Relaxed structures: amorphous Al53Ba35Mg12 oxide

A learned potential made each cell by melting and quenching, and DFT then relaxed it at 0 K.

A cell of the glass, with its volume free (Al24Ba16Mg5O57), relaxed in r2SCAN+rVV10:
102
Lattice="11.7073 0 0 0 11.7073 0 0 0 11.7073" pbc="T T T"
Al 9.97 3.318 0.067
O 5.928 4.357 0.189
O 2.33 6.111 0.531
O 5.238 11.422 0.647
O 1.163 1.546 0.88
O 8.509 3.627 1.003
O 9.793 10.154 0.984
O 2.825 9.905 1.061
Al 9.855 8.427 1.185
O 6.346 1.769 1.338
O 11.234 3.728 1.291
Al 6.831 3.459 1.441
O 8.382 7.676 1.764
Ba 7.501 10.186 1.946
Ba 0.608 10.775 1.946
Ba 3.74 4.176 2.066
Al 5.127 0.729 2.182
Al 0.291 2.357 2.151
O 11.15 8.059 2.253
O 3.697 1.53 2.61
Ba 0.652 5.913 2.641
O 10.875 1.216 2.84
O 6.36 4.098 2.983
O 1.439 2.848 3.42
O 5.73 11.44 3.471
O 8.393 0.503 3.617
Ba 3.586 9.303 3.63
Ba 7.335 6.658 3.84
O 4.909 7.047 3.799
Al 2.571 1.522 3.948
Al 10.051 0.156 3.965
Ba 9.057 3.212 3.974
Al 11.092 8.542 3.974
O 10.321 10.12 3.972
O 1.135 8.483 4.111
O 2.634 5.342 4.185
O 1.675 0.019 4.276
Al 6.971 0.364 4.634
O 11.167 4.687 4.767
Mg 6.049 3.768 4.996
Mg 1.366 4.126 5.042
Al 3.917 6.211 4.999
O 10.239 7.443 5.137
O 6.612 1.941 5.303
O 3.346 2.072 5.408
O 7.699 4.8 5.414
O 10.674 0.571 5.591
Al 0.624 11.533 5.706
O 3.305 7.664 5.895
O 7.253 10.911 5.9
Al 10.84 5.921 5.977
Mg 1.309 8.246 6.016
O 4.777 5.03 6.065
O 0.432 9.958 6.465
O 0.685 6.495 6.613
Ba 9.382 9.88 6.629
Al 2.435 2.135 6.88
O 1.432 3.552 6.88
O 1.324 0.797 7.006
Ba 5.591 0.709 7.408
O 10.128 5.112 7.431
Ba 7.094 5.858 7.539
Al 3.696 8.274 7.453
Ba 11.018 2.532 7.65
O 4.012 10.016 7.682
Mg 3.988 4.361 7.823
O 3.579 2.301 8.229
Al 1.454 6.44 8.181
O 5.169 7.805 8.333
O 2.136 8.087 8.299
Ba 1.605 10.671 8.731
O 2.769 5.489 8.801
Al 5.109 9.486 8.992
O 6.437 10.573 8.994
O 5.541 4.569 9.106
Al 10.297 5.712 9.081
O 9.06 6.979 9.067
O 0.2 6.31 9.4
O 9.351 10.06 9.492
O 1.274 1.887 9.749
Al 3.061 1.818 9.893
Al 9.262 8.374 10.082
Al 7.664 10.261 10.114
O 6.086 1.899 10.169
O 3.378 0.178 10.382
Al 5.359 3.461 10.443
O 9.999 4.492 10.383
O 4.297 9.273 10.525
Ba 4.36 6.564 10.566
Ba 1.26 4.358 10.785
O 7.615 8.633 10.767
O 3.662 3.157 10.873
O 0.158 11.126 10.905
Al 0.416 1.132 11.081
O 10.407 1.721 11.099
Mg 9.898 11.376 11.183
O 10.318 7.773 11.326
Ba 1.217 8.183 11.272
O 7.82 11.573 11.265
Al 6.392 0.851 11.487
Ba 7.985 6.044 11.546
Al 3.832 10.636 11.55

A cell of the glass, with its volume free (Al24Ba16Mg6O58), relaxed in r2SCAN+rVV10:
104
Lattice="11.7305 0 0 0 11.7305 0 0 0 11.7305" pbc="T T T"
O 10.755 2.064 0.014
Al 6.381 1.824 0.204
Mg 3.487 7.579 0.376
O 9.029 7.032 0.459
O 5.487 7.669 0.731
Ba 6.145 10.337 0.715
Ba 2.517 0.073 0.807
O 2.373 9.13 0.814
O 7.57 0.712 0.885
Ba 9.929 11.124 0.983
Ba 3.667 3.943 1.152
O 11.276 8.875 1.187
O 0.06 6.15 1.25
Al 10.502 7.34 1.319
O 5.998 3.092 1.374
O 1.067 3.428 1.498
Ba 7.997 4.651 1.503
O 3.974 6.547 2.437
Al 5.418 7.507 2.439
O 8.204 9.631 2.448
Mg 0.861 5.048 2.617
O 6.981 6.793 2.892
O 9.864 7.227 3.007
O 5.022 9.093 3.006
Ba 11.295 2.077 3.144
Al 8.269 7.975 3.073
O 11.348 11.237 3.231
O 3.999 0.065 3.385
O 9.885 4.341 3.365
Ba 6.384 1.765 3.475
O 2.56 4.691 3.554
Ba 1.472 9.264 3.569
Al 3.57 6.073 4.044
Al 10.24 5.882 4.1
Al 7.875 10.176 4.123
Al 4.833 10.396 4.127
O 8.88 2.053 4.155
O 0.21 5.823 4.415
O 6.433 11.048 4.39
O 4.093 2.681 4.521
O 7.091 4.107 4.61
O 7.911 8.509 4.741
Al 3.34 1.007 4.796
Al 8.824 3.812 4.802
Mg 6.988 6.069 4.783
O 1.689 2.037 4.884
Al 2.586 3.53 4.867
Al 10.8 10.931 4.874
O 2.502 7.167 4.956
O 9.028 11.122 5.017
O 5.016 6.259 5.081
O 8.985 5.808 5.307
O 2.302 11.267 5.3
O 11.527 9.552 5.612
Al 9.209 1.209 5.657
O 4.329 9.771 5.711
Al 1.322 6.09 5.8
O 10.921 0.711 5.871
Mg 4.131 7.844 5.953
Mg 1.058 0.703 6.195
O 2.339 4.634 6.222
O 9.567 3.222 6.321
O 4.25 0.829 6.428
Ba 5.441 3.608 6.555
Ba 9.716 8.103 6.582
O 7.881 1.357 6.846
Al 3.357 11.027 6.816
Ba 6.635 10.883 7.098
O 0.476 6.645 7.208
Al 8.579 2.715 7.721
O 3.38 7.776 7.705
O 1.863 11.708 7.825
O 6.251 8.356 8.119
O 7.486 3.997 8.195
Ba 1.106 8.958 8.247
O 8.695 9.798 8.201
Ba 10.575 4.963 8.443
O 4.161 10.374 8.359
Al 4.583 8.666 8.626
O 9.748 2.362 8.941
Ba 2.93 5.59 8.995
Al 7.814 8.557 9.006
O 8.9 7.118 9.098
O 4.887 3.925 9.242
Ba 3.769 1.389 9.294
Ba 11.553 0.615 9.371
Al 6.577 4.169 9.706
O 4.4 7.828 10.179
O 0.525 4.517 10.548
O 6.783 5.835 10.557
Al 8.606 6.324 10.635
O 0.725 7.575 10.616
O 7.172 8.696 10.631
O 7.178 2.803 10.687
Mg 9.213 2.803 10.727
O 9.254 4.73 10.751
Al 5.986 7.421 10.836
O 1.752 1.926 10.856
O 0.532 10.539 10.915
Al 0.922 5.998 11.436
O 4.895 0.884 11.565
Al 0.536 3.019 11.578
O 2.658 5.893 11.633
Al 0.816 9.01 11.697

A cell of the glass, with its volume free (Al24Ba16Mg5O57), relaxed in r2SCAN+rVV10:
102
Lattice="11.6127 0 0 0 11.6127 0 0 0 11.6127" pbc="T T T"
O 6.765 0.703 0.085
Al 7.37 6.273 0.198
O 2.962 10.323 0.41
O 10.548 10.471 0.406
O 1.464 2.796 0.504
O 3.949 4.066 0.744
O 8.914 6.675 0.79
Ba 4.474 7.984 0.975
O 11.575 7.123 1.245
O 6.128 5.762 1.296
O 4.306 1.186 1.521
Al 6.081 1.399 1.569
O 6.575 3.055 1.749
Ba 1.65 5.256 1.657
Al 5.295 4.259 1.803
Al 3.852 11.07 1.76
Ba 9.52 0.759 1.889
O 5.37 10.173 1.855
Al 10.136 6.505 2.047
Ba 0.749 9.473 1.959
O 8.309 9.96 2.223
O 10.495 4.786 2.376
Al 6.749 10.414 2.872
O 6.856 0.587 2.967
O 3.51 6.839 2.998
Ba 2.183 1.836 3.085
O 2.803 10.916 3.143
O 11.152 2.127 3.422
O 4.948 4.386 3.545
Ba 7.726 4.889 3.525
O 9.375 7.071 3.551
Al 10.917 3.831 3.783
Mg 8.813 8.912 3.815
Al 4.285 5.863 4.207
O 11.128 11.13 4.177
O 0.903 4.406 4.335
O 0.582 8.423 4.371
O 6.788 9.468 4.354
Mg 7.322 1.33 4.685
Al 10.864 1.123 4.878
O 9.664 4.085 4.98
Ba 3.027 8.621 4.967
Al 11.363 9.708 5.208
O 9.174 1.402 5.265
O 3.134 2.742 5.289
O 7.038 3.151 5.376
O 5.458 6.531 5.395
O 3.158 5.556 5.533
Al 2.132 4.135 5.615
O 9.742 9.095 5.562
Mg 5.037 3.284 5.685
Ba 11.277 6.473 5.705
Al 6.115 10.084 5.887
O 6.674 0.118 5.986
O 0.201 1.552 6.257
Al 8.688 2.972 6.254
Ba 7.851 7.231 6.327
O 4.43 10.135 6.306
Ba 2.623 0.462 6.708
O 0.666 10.063 6.669
Al 4.632 6.116 6.971
O 4.907 1.773 7.249
O 1.302 4.196 7.178
O 6.999 9.296 7.158
Ba 9.074 10.865 7.341
Mg 11.339 2.995 7.449
O 4.756 4.399 7.449
Al 6.445 0.965 7.507
O 7.935 1.854 7.595
O 9.607 3.809 7.555
O 3.377 7.148 7.689
O 6.016 6.661 8.17
Al 0.759 9.747 8.393
Al 4.617 2.975 8.465
O 0.786 8.029 8.725
Ba 4.895 9.211 8.731
O 8.81 7.461 8.804
Al 1.691 4.095 8.906
O 2.316 10.399 8.984
O 6.419 11.582 8.987
Al 2.295 7.197 9.088
O 10.965 10.518 9.189
Al 7.309 6.819 9.339
O 0.32 3.091 9.403
O 3.131 3.204 9.388
Ba 8.499 3.019 9.748
O 1.695 5.631 9.679
O 5.771 2.653 9.763
Ba 4.641 5.386 10.246
Al 5.737 0.946 10.279
O 7.506 5.335 10.319
Ba 10.767 6.696 10.256
O 3.99 0.7 10.411
O 3.363 7.646 10.399
Al 2.646 11.184 10.521
O 1.145 0.488 10.735
Al 11.115 11.39 10.682
O 6.663 7.664 10.845
Al 0.44 2.153 10.884
O 10.418 1.42 11.014
Ba 8.14 9.771 11.305
Mg 3.35 2.432 11.44

A cell of the glass, with its volume free (Al24Ba15Mg6O57), relaxed in r2SCAN+rVV10:
102
Lattice="11.7411 0 0 0 11.7411 0 0 0 11.7411" pbc="T T T"
O 2.601 10.566 0.323
O 3.99 1.233 0.686
O 5.313 3.566 0.712
O 2.528 4.347 0.654
Al 6.056 9.74 0.732
Al 10.046 4.187 0.829
O 11.428 5.236 1.026
Al 10.847 6.919 0.998
O 0.447 8.016 1.037
O 10.076 11.402 1.159
Al 9.56 1.317 1.41
O 10.745 2.664 1.375
O 3.157 8.072 1.445
Al 3.539 11.485 1.451
O 6.822 8.376 1.58
Al 4.694 2.338 1.787
O 8.647 4.711 1.829
O 4.996 10.573 1.871
Mg 1.228 4.532 2.088
Ba 4.33 5.915 2.171
Al 1.654 7.783 2.325
O 9.993 7.159 2.486
Mg 7.386 3.317 2.589
O 2.65 0.296 2.871
O 8.761 1.893 2.873
O 5.924 1.924 2.998
O 1.824 6.137 2.97
O 3.647 2.954 3.131
Al 9.172 5.786 3.194
Al 6.825 8.042 3.295
O 0.954 2.98 3.406
Ba 10.624 9.709 3.351
Mg 10.384 2.908 3.486
Al 2.365 1.813 3.652
O 6.104 4.445 3.665
O 1.338 8.753 3.746
O 5.247 7.639 3.916
O 7.849 6.65 4.002
Al 5.142 3.089 4.146
Ba 3.764 9.721 4.12
O 10.094 4.73 4.23
Ba 7.273 0.022 4.345
O 7.775 9.168 4.252
O 10.896 2.04 5.189
Al 0.71 2.828 5.2
Ba 0.419 6.526 5.164
Al 8.509 7.849 5.205
O 9.616 11.175 5.239
O 2.051 1.692 5.394
O 10.18 8.042 5.518
O 4.689 3.227 5.781
Ba 5.688 5.938 5.788
O 5.141 11.067 5.812
Al 10.536 0.591 6.083
O 0.677 4.153 6.269
O 7.191 2.099 6.509
O 7.668 7.444 6.67
Al 5.66 2.689 7.136
Ba 9.928 4.085 7.115
O 11.698 11.59 7.186
O 9.699 1.185 7.525
Al 5.533 11.385 7.451
Ba 2.423 11.492 7.506
Ba 9.481 9.733 7.559
Ba 2.673 3.415 7.698
Al 8.01 1.302 7.84
O 4.873 1.273 7.903
O 7.201 11.483 8.149
O 5.516 4.107 8.166
O 3.219 5.809 8.244
Al 7.429 7.255 8.377
O 5.688 6.988 8.646
O 4.885 10.173 8.576
Al 11.116 0.593 8.851
O 11.21 5.569 8.909
Al 4.778 5.49 8.965
O 8.354 5.929 9.043
O 7.947 2.407 9.178
Mg 4.362 8.409 9.287
O 7.807 8.647 9.319
O 1.055 0.301 9.509
Mg 6.604 10.068 9.635
O 10.853 2.165 9.703
O 10.1 11.113 9.712
Al 9.854 5.773 9.936
O 3.384 3.015 10.138
O 2.595 8.452 10.197
Al 9.262 2.564 10.305
Ba 1.571 6.094 10.279
Ba 5.751 1.581 10.436
O 4.638 5.547 10.735
O 9.461 4.243 10.908
Ba 0.302 9.953 11.013
O 9.943 6.965 11.239
O 5.066 8.942 11.194
Mg 8.909 11.335 11.26
Ba 1.36 1.901 11.398
Al 3.931 4.072 11.392
Ba 7.174 6.589 11.445
O 7.037 10.781 11.42
O 8.641 1.592 11.653
Al 3.332 8.992 11.712

A cell of the glass, with its volume free (Al24Ba16Mg5O57), relaxed in r2SCAN+rVV10:
102
Lattice="11.6839 0 0 0 11.6839 0 0 0 11.6839" pbc="T T T"
Al 11.159 0.651 0.143
Ba 7.819 11.192 0.059
O 4.747 2.874 0.168
O 7.144 4.332 0.164
O 11.409 10.548 0.299
Ba 4.742 8.376 0.891
O 3.567 0.448 0.956
O 7.506 8.695 1.296
O 4.772 5.477 1.381
Al 2.995 5.571 1.436
O 0.041 1.528 1.541
Al 4.699 1.623 1.576
O 6.358 1.289 1.898
O 2.487 7.13 2.087
O 2.317 4.316 2.422
O 8.905 1.978 2.776
Ba 7.001 4.232 2.828
Ba 10.343 9.697 2.793
Al 10.643 1.694 2.926
Al 7.236 9.308 2.894
O 8.005 10.888 2.978
O 3.811 1.997 3.056
Ba 2.019 0.066 3.227
Al 7.512 0.892 3.16
Ba 11.639 5.31 3.339
O 5.544 9.312 3.317
Al 3.194 3.518 3.674
O 10.814 0.212 3.844
Al 2.756 7.59 3.787
O 2.925 9.333 3.778
O 9.02 5.341 3.903
O 11.309 2.869 4.055
O 7.809 8.146 4.095
O 4.805 3.947 4.284
O 10.537 7.599 4.301
O 4.121 6.705 4.513
Al 4.391 9.976 4.515
O 6.862 1.443 4.698
Al 8.954 6.921 4.689
O 1.369 7.132 4.739
Mg 5.925 7.779 4.755
Mg 4.899 1.761 4.94
O 4.107 11.61 4.965
O 2.129 3.407 5.056
Al 4.885 5.325 5.344
O 11.576 9.891 5.34
Ba 9.028 2.82 5.436
Al 0.109 8.17 5.424
Al 0.616 2.681 5.541
O 6.478 6.034 5.47
Al 11.044 11.539 5.582
O 5.068 9.098 5.897
O 0.703 0.971 5.987
O 8.838 6.883 6.478
O 9.704 0.167 6.692
O 11.484 3.611 6.786
Ba 1.966 5.521 6.808
O 4.525 1.929 6.917
O 4.38 4.783 6.877
Al 7.498 5.814 6.875
Ba 6.648 0.081 7.116
O 7.985 4.163 7.089
O 0.034 7.698 7.111
O 2.485 9.158 7.278
Al 4.19 8.823 7.405
Ba 2.779 0.164 7.516
Al 4.261 3.38 7.897
O 4.4 7.246 8.068
Al 1.239 8.401 8.223
Ba 9.597 9.128 8.155
Ba 10.378 5.514 8.335
O 4.879 10.139 8.362
O 7.072 6.06 8.589
Ba 10.456 1.73 8.677
O 2.792 3.816 8.863
Mg 7.347 4.035 8.914
O 5.555 3.294 9.104
O 1.668 6.949 9.147
Al 5.573 6.733 9.2
O 0.4 9.614 9.226
O 7.572 10.291 9.187
O 9.111 3.713 9.702
Al 5.983 9.738 9.657
Mg 2.965 5.592 9.79
O 3.956 0.983 9.965
O 10.176 7.301 10.182
O 6.064 8.076 10.208
Al 5.352 2.021 10.281
O 0.6 0.704 10.386
O 4.863 5.634 10.374
O 6.969 1.509 10.471
Al 0.875 10.631 10.565
O 2.497 10.156 10.967
O 5.34 10.476 11.14
Al 3.807 11.315 11.103
Mg 8.319 2.741 11.197
O 9.663 1.278 11.292
Ba 2.097 2.727 11.292
Ba 8.107 6.817 11.321
Ba 0.661 7.591 11.345
O 2.189 5.391 11.571
Al 5.409 4.581 11.682

A cell of the glass, with its volume free (Al24Ba16Mg5O57), relaxed in r2SCAN+rVV10:
102
Lattice="11.5689 0 0 0 11.5689 0 0 0 11.5689" pbc="T T T"
O 1.987 1.045 0.226
Al 0.578 9.16 0.329
O 9.524 4.74 0.374
O 3.671 7.088 0.523
Ba 5.548 9.101 0.626
Ba 8.877 11.169 0.626
O 2.2 9.829 0.739
Al 0.348 1.502 0.788
O 4.935 1.674 0.77
Al 4.748 5.826 1.005
O 0.327 3.175 1.37
Ba 1.269 5.733 1.397
Al 2.174 11.362 1.533
Ba 6.76 3.471 1.64
O 11.053 9.111 1.736
Al 10.298 3.93 1.77
O 6.136 6.452 1.878
Ba 9.097 7.261 1.855
O 3.885 4.636 1.985
O 6.348 11.159 1.963
O 0.555 0.318 2.118
Al 5.034 0.711 2.262
O 9.063 2.823 2.341
O 10.713 5.386 2.642
O 3.44 0.107 2.683
Mg 11.197 10.488 3.242
O 9.585 0.18 3.379
O 5.573 1.699 3.634
Al 6.259 6.767 3.62
Al 3.612 4.98 3.694
Al 9.477 1.915 3.774
Ba 1.621 2.196 3.777
O 2.11 5.847 3.763
O 7.776 6.003 4.09
O 6.126 8.454 4.102
Ba 7.328 11.006 4.29
O 10.897 2.648 4.441
O 4.832 6.041 4.389
Ba 3.042 8.085 4.519
O 1.237 10.348 4.553
O 3.631 3.566 4.684
Al 5.037 2.608 5.021
Ba 11.457 5.496 5.011
O 8.344 1.86 5.212
O 10.336 9.703 5.344
O 6.213 3.799 5.605
Al 8.149 5.991 5.809
Al 0.45 9.467 5.866
O 0.998 7.826 5.957
O 9.493 7.044 6.116
Mg 6.268 8.393 6.065
Ba 3.07 11.301 6.126
Ba 10.719 0.759 6.275
O 1.521 1.667 6.301
Al 7.635 3.039 6.275
Mg 5.249 5.427 6.27
O 4.744 1.664 6.501
Al 9.351 8.767 6.46
O 8.783 4.41 6.634
O 7.75 9.505 6.57
O 6.745 6.588 6.656
O 4.712 9.025 7.051
O 0.101 4.069 7.318
O 3.677 6.36 7.26
O 0.793 10.324 7.408
Al 1.3 2.762 7.632
O 6.953 2.373 7.788
Al 10.079 4.383 7.888
Al 5.062 2.6 7.979
O 2.85 3.424 8.091
O 9.967 8.885 8.1
Al 4.312 7.785 8.227
O 5.115 4.414 8.372
Al 3.362 5.046 8.375
Ba 0.517 7.347 8.429
Ba 7.06 11.235 8.397
O 9.687 0.397 8.742
Mg 10.887 10.387 8.815
O 0.606 1.835 8.962
O 10.031 5.72 9.064
O 9.626 3.199 9.256
O 5.526 7.01 9.324
Ba 8.11 7.685 9.28
O 3.078 8.365 9.354
O 4.786 1.811 9.509
Mg 7.663 2.758 9.506
Al 10.573 1.64 9.612
Al 5.897 5.334 9.709
O 2.618 5.662 9.832
Ba 2.505 10.954 9.767
O 7.561 4.758 9.852
Al 9.276 4.714 10.28
O 5.343 10.877 10.378
O 0.079 10.092 10.509
Al 2.707 7.259 10.657
O 7.302 1.424 10.786
Al 5.607 0.962 10.868
Ba 3.113 3.168 11.051
O 5.269 4.82 11.243
O 1.041 7.566 11.193
O 10.557 1.399 11.314
O 8.021 8.749 11.521
